Relaxed structures: I4/mmm TiGa3(101) on I4/mcm CuAl2(101)

5 cells of TiGa3(101) on 4 of CuAl2(101), with [1-3-1] along [10-1]; the film is strained by +4.7% and −1.3% in the plane and −0.9% along its normal. The learned potential PET-MAD placed the film on the substrate, for up to three pairs of terminations. DFT then relaxed up to 6 Å on each side of the interface, with the rest of the substrate held and the rest of the film rigid, and the same atoms of each slab alone.

The interface (56 Al, 28 Cu, 60 Ga and 20 Ti atoms), relaxed in r2SCAN+rVV10:
164
Lattice="6.0455 4.721 0 -7.3734 9.442 0 0 0 40.32" pbc="T T F"
Al -2.728 3.752 7.328
Al 2.138 3.752 7.328
Al -6.415 8.473 7.328
Al -1.549 8.473 7.328
Cu -1.914 6.087 7.523
Cu 2.953 6.087 7.523
Cu -5.6 10.808 7.523
Cu -0.734 10.808 7.523
Al -0.638 1.976 7.9
Al -4.325 6.697 7.9
Al 0.542 6.697 7.9
Al -3.145 11.418 7.9
Al -0.714 4.458 9.088
Al 4.152 4.459 9.088
Al -4.4 9.18 9.088
Al 0.466 9.18 9.088
Cu -3.172 5.085 9.444
Cu 1.694 5.085 9.444
Cu -6.858 9.806 9.444
Cu -1.992 9.806 9.444
Al 1.701 2.562 9.803
Al -1.986 7.283 9.803
Al 2.88 7.283 9.803
Al -0.806 12.004 9.803
Al -0.789 1.953 10.955
Al -4.475 6.674 10.955
Al 0.391 6.674 10.955
Al -3.296 11.395 10.955
Cu 0.468 4.157 11.318
Cu -3.219 8.878 11.318
Cu 1.647 8.878 11.318
Cu -2.039 13.599 11.318
Al -1.961 4.833 11.642
Al 2.905 4.833 11.642
Al -5.648 9.554 11.642
Al -0.782 9.554 11.642
Al 1.695 2.533 12.828
Al -1.992 7.254 12.828
Al 2.874 7.254 12.828
Al -0.813 11.975 12.828
Cu -0.738 3.224 13.168
Cu 4.128 3.224 13.168
Cu -4.425 7.944 13.168
Cu 0.441 7.945 13.168
Al 0.521 5.417 13.508
Al 5.388 5.417 13.508
Al -3.165 10.138 13.508
Al 1.701 10.138 13.508
Al -1.99 4.834 14.658
Al 2.868 4.785 14.719
Al -5.692 9.541 14.721
Al -0.815 9.565 14.713
Cu -0.713 7.032 14.998
Cu 4.086 7.011 15.003
Cu 0.458 11.766 15.043
Cu -4.441 11.723 15.07
Al 0.484 2.945 15.4
Al 1.69 7.722 15.402
Al -3.153 7.771 15.397
Al -2.015 12.367 15.409
Al 0.506 5.372 16.546
Al 5.308 5.366 16.494
Al 1.736 10.144 16.563
Al -3.17 10.132 16.746
Cu -1.86 6.12 16.82
Cu 1.661 1.302 16.921
Cu 2.919 6.066 16.894
Cu -0.725 10.794 16.908
Al -1.899 3.583 17.153
Al -0.594 8.346 17.227
Al 3.059 3.519 17.323
Al -5.602 8.276 17.346
Al -3.078 7.609 18.329
Al 0.332 2.877 18.427
Al 1.719 7.709 18.53
Cu 1.639 5.135 18.726
Cu -3.001 5.182 18.727
Al -2.023 11.824 18.721
Cu 0.249 0.349 18.787
Al 0.682 10.628 19.001
Al -0.619 5.977 19.084
Al -4.68 10.698 19.078
Al 3.942 5.964 19.163
Cu -2.423 9.516 19.768
Ga -4.568 8.231 20.346
Ga -0.26 8.396 20.349
Ga -2.378 3.654 20.443
Ga 1.711 3.536 20.502
Ga -1.987 13.331 20.723
Ti 1.586 6.421 21.158
Ti -2.332 6.469 21.171
Ti -0.504 1.779 21.279
Ti -0.394 11.139 21.357
Ti -3.82 11.227 21.486
Ga -0.408 4.474 21.947
Ga 1.668 9.172 21.994
Ga 3.427 4.527 22.123
Ga -2.217 9.143 22.197
Ga -6.042 9.228 22.174
Ga -4.258 7.096 22.918
Ga -0.338 7.158 22.92
Ga 3.539 7.183 22.948
Ga 1.423 2.445 22.983
Ga -2.031 11.926 23.169
Ga -2.339 5.157 23.758
Ga 1.511 5.191 23.802
Ga -0.194 9.844 23.822
Ga 5.431 5.202 23.867
Ga -4.106 9.864 23.87
Ti -0.519 3.183 24.654
Ti 3.35 3.179 24.692
Ti -6.105 7.892 24.713
Ti -2.275 7.858 24.658
Ti 1.625 7.881 24.666
Ga 1.332 1.179 25.548
Ga -4.293 5.874 25.512
Ga -0.427 5.894 25.506
Ga 3.465 5.906 25.515
Ga -2.137 10.596 25.567
Ga -2.439 3.898 26.382
Ga 1.454 3.898 26.382
Ga -4.179 8.619 26.382
Ga -0.286 8.619 26.382
Ga -2.027 13.34 26.382
Ga -0.576 1.916 27.234
Ga -2.316 6.637 27.234
Ga 1.577 6.637 27.234
Ga -4.056 11.358 27.234
Ga -0.163 11.358 27.234
Ti -0.463 4.637 28.09
Ti 3.43 4.637 28.09
Ti -6.096 9.358 28.09
Ti -2.204 9.358 28.09
Ti 1.689 9.358 28.09
Ga 1.381 2.627 28.937
Ga -4.252 7.348 28.937
Ga -0.36 7.348 28.937
Ga 3.533 7.348 28.937
Ga -2.1 12.069 28.937
Ga -2.388 5.384 29.801
Ga 1.505 5.384 29.801
Ga 5.398 5.384 29.801
Ga -4.128 10.105 29.801
Ga -0.235 10.105 29.801
Ga -0.519 3.419 30.538
Ga 3.373 3.419 30.538
Ga -6.153 8.14 30.538
Ga -2.26 8.14 30.538
Ga 1.633 8.14 30.538
Ti 1.322 1.395 31.533
Ti -4.311 6.116 31.533
Ti -0.418 6.116 31.533
Ti 3.475 6.116 31.533
Ti -2.158 10.837 31.533
Ga -2.475 4.313 32.434
Ga 1.418 4.313 32.434
Ga 5.311 4.313 32.434
Ga -4.216 9.034 32.434
Ga -0.323 9.034 32.434
Ga -0.559 2.753 33.024
Ga 3.334 2.753 33.024
Ga -2.299 7.474 33.024
Ga 1.594 7.474 33.024
Ga -0.146 12.195 33.024

The strained slab of I4/mmm TiGa3(101) alone (60 Ga and 20 Ti atoms), relaxed in r2SCAN+rVV10:
80
Lattice="6.0455 4.721 0 -7.3734 9.442 0 0 0 25.6" pbc="T T F"
Ga -2.471 3.48 6.516
Ga 1.422 3.48 6.516
Ga -4.211 8.201 6.516
Ga -0.319 8.201 6.516
Ga -2.059 12.922 6.516
Ti -0.593 1.752 7.324
Ti -2.333 6.473 7.324
Ti 1.56 6.473 7.324
Ti -4.073 11.194 7.324
Ti -0.18 11.194 7.324
Ga -0.479 4.542 7.85
Ga 3.414 4.542 7.85
Ga -6.112 9.263 7.85
Ga -2.219 9.263 7.85
Ga 1.673 9.263 7.85
Ga 1.37 2.475 9
Ga -4.264 7.196 9
Ga -0.371 7.196 9
Ga 3.522 7.196 9
Ga -2.111 11.917 9
Ga -2.39 5.18 9.786
Ga 1.502 5.18 9.786
Ga 5.395 5.18 9.786
Ga -4.131 9.901 9.786
Ga -0.238 9.901 9.786
Ti -0.55 3.21 10.666
Ti 3.343 3.21 10.666
Ti -6.183 7.931 10.666
Ti -2.291 7.931 10.666
Ti 1.602 7.931 10.666
Ga 1.286 1.179 11.508
Ga -4.347 5.9 11.508
Ga -0.454 5.9 11.508
Ga 3.439 5.9 11.508
Ga -2.194 10.621 11.508
Ga -2.475 3.916 12.376
Ga 1.418 3.916 12.376
Ga -4.216 8.637 12.376
Ga -0.323 8.637 12.376
Ga -2.063 13.358 12.376
Ga -0.612 1.934 13.228
Ga -2.352 6.655 13.228
Ga 1.54 6.655 13.228
Ga -4.093 11.376 13.228
Ga -0.2 11.376 13.228
Ti -0.5 4.656 14.084
Ti 3.393 4.656 14.084
Ti -6.133 9.377 14.084
Ti -2.24 9.377 14.084
Ti 1.653 9.377 14.084
Ga 1.344 2.646 14.931
Ga -4.289 7.366 14.931
Ga -0.396 7.367 14.931
Ga 3.497 7.367 14.931
Ga -2.136 12.087 14.931
Ga -2.424 5.403 15.795
Ga 1.469 5.403 15.795
Ga 5.362 5.403 15.795
Ga -4.164 10.123 15.795
Ga -0.271 10.124 15.795
Ga -0.556 3.437 16.532
Ga 3.337 3.437 16.532
Ga -6.189 8.158 16.532
Ga -2.296 8.158 16.532
Ga 1.597 8.158 16.532
Ti 1.286 1.414 17.527
Ti -4.347 6.135 17.527
Ti -0.454 6.135 17.527
Ti 3.438 6.135 17.527
Ti -2.195 10.856 17.527
Ga -2.512 4.332 18.428
Ga 1.381 4.332 18.428
Ga 5.274 4.332 18.428
Ga -4.252 9.053 18.428
Ga -0.359 9.053 18.428
Ga -0.595 2.772 19.018
Ga 3.298 2.772 19.018
Ga -2.335 7.493 19.018
Ga 1.557 7.493 19.018
Ga -0.183 12.214 19.018

The interface (56 Al, 28 Cu, 60 Ga and 20 Ti atoms), relaxed in r2SCAN+rVV10:
164
Lattice="6.0455 4.721 0 -7.3734 9.442 0 0 0 40.32" pbc="T T F"
Al -2.728 3.752 7.45
Al 2.138 3.752 7.45
Al -6.415 8.473 7.45
Al -1.549 8.473 7.45
Cu -1.914 6.087 7.646
Cu 2.953 6.087 7.646
Cu -5.6 10.808 7.646
Cu -0.734 10.808 7.646
Al -0.638 1.976 8.022
Al -4.325 6.697 8.022
Al 0.542 6.697 8.022
Al -3.145 11.418 8.022
Al -0.714 4.458 9.211
Al 4.152 4.459 9.211
Al -4.4 9.18 9.211
Al 0.466 9.18 9.211
Cu -3.172 5.085 9.567
Cu 1.694 5.085 9.567
Cu -6.858 9.806 9.567
Cu -1.992 9.806 9.567
Al 1.701 2.562 9.925
Al -1.986 7.283 9.925
Al 2.88 7.283 9.925
Al -0.806 12.004 9.925
Al -0.789 1.953 11.077
Al -4.475 6.674 11.077
Al 0.391 6.674 11.077
Al -3.296 11.395 11.077
Cu 0.468 4.157 11.44
Cu -3.219 8.878 11.44
Cu 1.647 8.878 11.44
Cu -2.039 13.599 11.44
Al -1.961 4.833 11.765
Al 2.905 4.833 11.765
Al -5.648 9.554 11.765
Al -0.782 9.554 11.765
Al 1.695 2.533 12.95
Al -1.992 7.254 12.95
Al 2.874 7.254 12.95
Al -0.813 11.975 12.95
Cu -0.738 3.224 13.29
Cu 4.128 3.224 13.29
Cu -4.425 7.944 13.29
Cu 0.441 7.945 13.29
Al 0.521 5.417 13.63
Al 5.388 5.417 13.63
Al -3.165 10.138 13.63
Al 1.701 10.138 13.63
Al -2.008 4.834 14.803
Al 2.87 4.83 14.798
Al -5.688 9.548 14.831
Al -0.821 9.551 14.834
Cu -0.733 7.004 15.134
Cu 2.932 2.297 15.18
Cu 4.146 7.026 15.152
Cu 0.406 11.74 15.175
Al -3.154 7.72 15.427
Al 0.516 2.989 15.521
Al 1.691 7.728 15.457
Al -2.014 12.407 15.541
Al 0.534 5.414 16.709
Al 5.396 5.385 16.708
Al -3.218 10.121 16.719
Al 1.65 10.167 16.665
Cu -1.898 6.074 17.015
Cu 2.964 6.106 16.998
Cu 1.72 1.368 17.083
Cu -0.817 10.764 17.107
Al 2.981 3.613 17.339
Al -0.749 8.304 17.318
Al -1.719 3.584 17.354
Al -5.794 8.297 17.375
Al -3.38 7.754 18.1
Al 1.776 7.834 18.212
Al -2.212 12.266 18.627
Al 0.647 2.93 18.721
Cu -3.168 5.274 18.916
Cu 1.744 5.282 18.99
Al 4.154 5.778 19.124
Cu -2.12 9.725 19.102
Cu -6.873 9.824 19.092
Al -0.744 5.601 19.212
Al 0.474 10.119 19.232
Al -4.455 10.58 19.252
Ga 2.943 3.49 20.348
Ga -0.296 12.398 20.303
Ga -1.271 3.167 20.417
Ga 0.829 7.295 20.454
Ga -2.671 7.455 20.452
Ga -3.232 4.431 21.227
Ga 5.109 4.512 21.193
Ga -0.857 9.218 21.234
Ga 0.817 4.513 21.28
Ga -4.564 9.149 21.375
Ti 0.933 1.715 21.782
Ti 3.006 6.349 21.825
Ti -2.701 11.182 21.775
Ti -4.773 6.419 21.973
Ti -0.967 6.342 22.085
Ga 2.899 3.669 22.948
Ga 1.082 8.386 22.928
Ga -0.561 13.114 22.94
Ga -1.052 3.643 22.971
Ga -2.706 8.409 22.987
Ga 1.043 5.728 23.739
Ga 4.946 5.721 23.65
Ga -4.608 10.48 23.708
Ga -0.761 10.457 23.657
Ga -2.914 5.685 23.752
Ga 0.896 2.915 24.558
Ga -0.851 7.645 24.616
Ga 3.023 7.627 24.574
Ga -4.729 7.666 24.598
Ga -2.57 12.372 24.569
Ti -0.956 4.92 25.407
Ti 2.961 4.928 25.385
Ti 1.163 9.65 25.407
Ti -6.593 9.655 25.406
Ti -2.688 9.668 25.422
Ga -1.051 2.196 26.285
Ga -2.791 6.917 26.285
Ga 1.102 6.917 26.285
Ga -4.531 11.638 26.285
Ga -0.639 11.638 26.285
Ga -2.93 4.185 27.133
Ga 0.963 4.185 27.133
Ga 4.856 4.185 27.133
Ga -4.67 8.906 27.133
Ga -0.777 8.906 27.133
Ga 0.84 1.446 27.985
Ga -4.793 6.167 27.985
Ga -0.9 6.167 27.985
Ga 2.992 6.167 27.985
Ga -2.641 10.887 27.985
Ti -1.004 3.463 28.816
Ti 2.888 3.463 28.816
Ti -2.745 8.184 28.816
Ti 1.148 8.184 28.816
Ti -0.592 12.905 28.816
Ga -2.829 5.445 29.715
Ga 1.063 5.445 29.715
Ga 4.956 5.445 29.715
Ga -4.57 10.166 29.715
Ga -0.677 10.166 29.715
Ga 0.923 2.709 30.469
Ga -4.71 7.43 30.469
Ga -0.818 7.43 30.469
Ga 3.075 7.43 30.469
Ga -2.558 12.151 30.469
Ga -0.926 4.814 31.509
Ga 2.967 4.814 31.509
Ga -6.559 9.534 31.509
Ga -2.666 9.534 31.509
Ga 1.227 9.534 31.509
Ti -1.036 2.046 32.157
Ti -2.776 6.767 32.157
Ti 1.117 6.767 32.157
Ti -4.516 11.488 32.157
Ti -0.623 11.488 32.157
Ga -2.897 3.89 32.943
Ga 0.996 3.89 32.943
Ga 4.888 3.89 32.943
Ga -4.638 8.611 32.943
Ga -0.745 8.611 32.943

The strained slab of I4/mmm TiGa3(101) alone (60 Ga and 20 Ti atoms), relaxed in r2SCAN+rVV10:
80
Lattice="6.0455 4.721 0 -7.3734 9.442 0 0 0 25.6" pbc="T T F"
Ga -1.018 3.122 6.535
Ga 2.875 3.121 6.535
Ga -2.758 7.843 6.535
Ga 1.135 7.841 6.534
Ga -0.605 12.564 6.535
Ga -2.933 4.641 7.136
Ga 0.961 4.642 7.136
Ga 4.853 4.641 7.136
Ga -4.672 9.364 7.136
Ga -0.779 9.362 7.136
Ti 0.847 1.699 8.051
Ti -4.786 6.42 8.051
Ti -0.893 6.42 8.051
Ti 3 6.42 8.051
Ti -2.633 11.141 8.051
Ga -0.997 3.704 9.038
Ga 2.896 3.704 9.037
Ga -2.737 8.425 9.037
Ga 1.156 8.425 9.037
Ga -0.584 13.146 9.037
Ga -2.86 5.698 9.783
Ga 1.033 5.698 9.783
Ga 4.926 5.698 9.783
Ga -4.6 10.419 9.783
Ga -0.707 10.419 9.783
Ga 0.907 2.939 10.646
Ga -4.726 7.66 10.646
Ga -0.833 7.66 10.646
Ga 3.059 7.66 10.646
Ga -2.573 12.381 10.645
Ti -0.938 4.949 11.51
Ti 2.955 4.949 11.51
Ti -6.571 9.67 11.51
Ti -2.678 9.669 11.51
Ti 1.215 9.669 11.51
Ga -1.036 2.213 12.365
Ga -2.776 6.934 12.365
Ga 1.117 6.934 12.365
Ga -4.516 11.655 12.365
Ga -0.623 11.655 12.365
Ga -2.915 4.202 13.212
Ga 0.978 4.202 13.212
Ga 4.871 4.202 13.212
Ga -4.655 8.922 13.212
Ga -0.762 8.922 13.212
Ga 0.855 1.463 14.064
Ga -4.778 6.183 14.064
Ga -0.885 6.183 14.064
Ga 3.008 6.183 14.064
Ga -2.626 10.904 14.064
Ti -0.989 3.48 14.895
Ti 2.904 3.48 14.895
Ti -2.729 8.201 14.895
Ti 1.163 8.201 14.895
Ti -0.577 12.922 14.895
Ga -2.814 5.462 15.794
Ga 1.079 5.462 15.794
Ga 4.971 5.462 15.794
Ga -4.555 10.183 15.794
Ga -0.662 10.183 15.794
Ga 0.938 2.726 16.548
Ga -4.695 7.447 16.548
Ga -0.802 7.447 16.548
Ga 3.091 7.447 16.548
Ga -2.543 12.168 16.548
Ga -0.911 4.83 17.588
Ga 2.982 4.83 17.588
Ga -6.544 9.551 17.588
Ga -2.651 9.551 17.588
Ga 1.242 9.551 17.588
Ti -1.02 2.063 18.236
Ti -2.761 6.784 18.236
Ti 1.132 6.784 18.236
Ti -4.501 11.505 18.236
Ti -0.608 11.505 18.236
Ga -2.882 3.907 19.022
Ga 1.011 3.907 19.022
Ga 4.904 3.907 19.022
Ga -4.622 8.628 19.022
Ga -0.729 8.628 19.022
